Relaxed crystal structures

AlGeP (P3m1), relaxed in HSE06:
{"group": "P3m1", "cell": {"a": 3.922, "c": 9.645}, "sites": [["Al", "1a", 0, 0, 0], ["Al", "1b", "1/3", "2/3", 0.3264], ["Ge", "1a", 0, 0, 0.7406], ["Ge", "1c", "2/3", "1/3", 0.6514], ["P", "1b", "1/3", "2/3", 0.0816], ["P", "1c", "2/3", "1/3", 0.4064]]}

InAlP2 (P-4m2), relaxed in HSE06:
{"group": "P-4m2", "cell": {"a": 4.014, "c": 5.688}, "sites": [["In", "1a", 0, 0, 0], ["Al", "1c", 0.5, 0.5, 0.5], ["P", "2g", 0, 0.5, 0.272]]}

InAl2P3 (Cc), relaxed in HSE06:
{"group": "Cc", "cell": {"a": 6.864, "b": 11.907, "c": 6.86, "beta": 109.31}, "sites": [["In", "4a", 0, 0.0864, 0], ["Al", "4a", 0, 0.4172, 0.9999], ["Al", "4a", 0.0006, 0.2535, 0.5004], ["P", "4a", 0.107, 0.4178, 0.3673], ["P", "4a", 0.1329, 0.2608, 0.8689], ["P", "4a", 0.1367, 0.0928, 0.3902]]}
